Relaxed structures: Cmcm InPO4(011) on Pnna GeAsSe(001)

1 cell of InPO4(011) on 1 of GeAsSe(001), with [100] along [100]; the film is strained by −2.5% and −4.5% in the plane and +3.3% along its normal. The learned potential PET-MAD placed the film on the substrate, for up to three pairs of terminations. DFT then relaxed up to 6 Å on each side of the interface, with the rest of the substrate held and the rest of the film rigid, and the same atoms of each slab alone.

The interface (16 As, 16 Ge, 14 In, 56 O, 14 P and 16 Se atoms), relaxed in r2SCAN+rVV10:
132
Lattice="5.0911 0 0 0 10.1889 0 0 0 56" pbc="T T F"
Se 4.739 1.583 7.005
Se 2.9 8.609 7.003
As 2.148 4.232 7.281
As 0.402 5.965 7.279
Ge 3.823 0 8.487
Ge 1.03 2.556 8.679
Ge 1.521 7.64 8.681
Ge 3.821 5.096 8.883
As 2.145 0.879 10.079
As 0.406 9.315 10.085
Se 4.718 3.491 10.359
Se 2.925 6.698 10.358
Se 2.181 3.502 12.982
Se 0.365 6.687 12.982
As 4.691 0.873 13.217
As 2.945 9.316 13.217
Ge 1.273 5.094 14.468
Ge 3.595 2.547 14.643
Ge 4.041 7.642 14.643
Ge 1.273 0 14.819
As 4.691 4.222 16.069
As 2.945 5.967 16.069
Se 2.181 1.592 16.305
Se 0.365 8.597 16.305
Se 4.726 1.592 18.903
Se 2.91 8.597 18.903
As 2.146 4.222 19.138
As 0.4 5.967 19.138
Ge 3.818 0 20.389
Ge 1.05 2.547 20.565
Ge 1.496 7.642 20.565
Ge 3.818 5.094 20.74
As 2.146 0.873 21.991
As 0.4 9.316 21.991
Se 4.726 3.502 22.226
Se 2.91 6.687 22.226
Se 2.167 3.47 24.843
Se 0.406 6.76 24.849
As 4.732 0.868 25.164
As 2.964 9.344 25.17
Ge 1.293 5.117 26.29
Ge 3.603 2.568 26.512
Ge 4.083 7.655 26.543
Ge 1.306 0.015 26.798
As 4.722 4.24 27.875
As 2.971 5.962 27.907
Se 2.216 1.655 28.249
Se 0.363 8.604 28.252
O 0.819 5.21 30.507
O 3.483 4.538 30.848
O 0.134 2.788 30.883
P 4.932 4.282 31.242
O 4.042 7.335 31.323
O 4.951 9.662 31.495
In 2.338 6.103 31.582
In 4.339 1.315 31.961
P 4.825 8.284 32.21
O 1.219 7.799 32.476
O 0.075 4.541 32.747
O 3.009 2.611 33.105
O 2.417 0.297 33.284
O 0.543 1.899 33.594
O 2.57 5.436 33.574
O 4.211 8.431 33.591
P 2.038 1.663 33.894
In 2.283 8.683 34.372
In 4.516 3.613 34.467
P 2.219 5.585 35.033
O 2.312 1.914 35.351
O 0.887 4.915 35.45
O 2.184 7.011 35.536
O 3.34 4.817 35.803
O 0.955 9.639 35.904
O 3.551 9.673 35.964
O 4.764 7.527 36.097
O 4.824 2.404 36.18
P 4.797 8.96 36.563
In 2.255 0.694 37.116
In 4.799 5.787 37.116
P 4.804 2.618 37.67
O 4.795 9.192 38.049
O 4.803 4.041 38.179
O 0.947 1.911 38.291
O 3.567 1.915 38.287
O 1.019 6.72 38.604
O 3.491 6.716 38.608
O 2.254 4.589 38.721
O 2.26 9.63 38.848
P 2.252 6.014 39.227
In 2.254 2.841 39.78
In 4.801 7.937 39.779
P 2.259 9.86 40.333
O 2.25 6.246 40.713
O 2.258 1.094 40.843
O 1.021 9.157 40.95
O 3.493 9.153 40.954
O 0.945 3.769 41.272
O 3.564 3.774 41.268
O 4.8 1.643 41.384
O 4.806 6.684 41.512
P 4.797 3.067 41.89
In 2.255 4.99 42.443
In 4.799 10.083 42.443
P 4.804 6.914 42.997
O 4.795 3.299 43.376
O 4.766 8.352 43.477
O 0.952 6.21 43.633
O 3.55 6.21 43.609
O 3.422 0.856 43.847
O 0.959 0.84 43.997
O 2.185 8.896 44.04
O 2.271 3.784 44.179
P 2.231 0.133 44.551
In 4.652 2.026 45.091
In 2.227 7.203 45.141
P 2.207 4.038 45.639
O 2.392 0.284 46.052
O 0.835 3.472 46.062
O 2.269 5.444 46.181
O 3.851 8 46.207
O 3.299 3.199 46.403
O 4.97 1.026 46.875
O 1.129 8 47.049
P 4.759 7.58 47.372
O 4.742 6.024 47.504
In 4.737 4.082 47.703
In 2.581 9.498 47.96
P 5.035 1.121 48.411
O 4.164 8.211 48.607
O 3.676 0.762 48.925
O 0.262 2.607 48.861
O 1.017 0.201 48.969

The strained slab of Cmcm InPO4(011) alone (14 In, 56 O and 14 P atoms), relaxed in r2SCAN+rVV10:
84
Lattice="5.0911 0 0 0 10.1889 0 0 0 32" pbc="T T F"
O 0.664 5.404 6.768
O 3.342 4.694 6.88
O 0.026 2.965 7.014
P 4.752 4.434 7.399
O 4.96 9.719 7.55
O 3.898 7.474 7.662
In 2.24 6.177 7.813
In 0.193 1.386 8.233
P 4.759 8.448 8.434
O 1.103 7.878 8.783
O 4.768 4.668 8.929
O 1.424 2.731 9.487
O 1.877 0.4 9.587
O 3.848 1.982 9.719
O 2.274 5.445 9.764
O 4.144 8.847 9.773
P 2.387 1.74 10.182
In 2.211 8.756 10.605
In 4.933 3.666 10.707
P 2.31 5.629 11.248
O 2.292 1.949 11.659
O 2.306 7.06 11.732
O 3.564 4.916 11.827
O 1.094 4.912 11.902
O 0.95 9.693 12.174
O 3.541 9.667 12.234
O 4.85 7.553 12.334
O 4.834 2.432 12.434
P 4.811 8.983 12.822
In 2.269 0.717 13.375
In 4.813 5.81 13.375
P 4.818 2.641 13.929
O 4.809 9.215 14.308
O 4.817 4.064 14.438
O 0.961 1.934 14.55
O 3.58 1.938 14.546
O 1.032 6.743 14.863
O 3.505 6.739 14.867
O 2.268 4.612 14.98
O 2.274 9.654 15.107
P 2.265 6.037 15.486
In 2.267 2.864 16.039
In 4.814 7.96 16.039
P 2.273 9.883 16.592
O 2.264 6.269 16.972
O 2.271 1.117 17.102
O 1.035 9.18 17.209
O 3.506 9.177 17.213
O 0.959 3.792 17.531
O 3.578 3.797 17.527
O 4.813 1.666 17.643
O 4.82 6.707 17.771
P 4.811 3.09 18.149
In 2.269 5.013 18.702
In 4.813 10.106 18.702
P 4.818 6.937 19.256
O 4.809 3.322 19.635
O 4.779 8.375 19.735
O 0.966 6.233 19.892
O 3.564 6.233 19.868
O 3.436 0.879 20.106
O 0.972 0.863 20.256
O 2.199 8.919 20.299
O 2.285 3.807 20.439
P 2.244 0.157 20.81
In 4.666 2.049 21.35
In 2.241 7.226 21.4
P 2.221 4.061 21.898
O 2.405 0.307 22.311
O 0.849 3.495 22.321
O 2.282 5.467 22.44
O 3.865 8.023 22.466
O 3.313 3.222 22.662
O 4.984 1.049 23.134
O 1.143 8.023 23.308
P 4.772 7.603 23.631
O 4.756 6.047 23.763
In 4.751 4.105 23.962
In 2.595 9.521 24.219
P 5.048 1.144 24.67
O 4.177 8.234 24.866
O 0.276 2.63 25.12
O 1.03 0.225 25.228
O 3.689 0.785 25.184
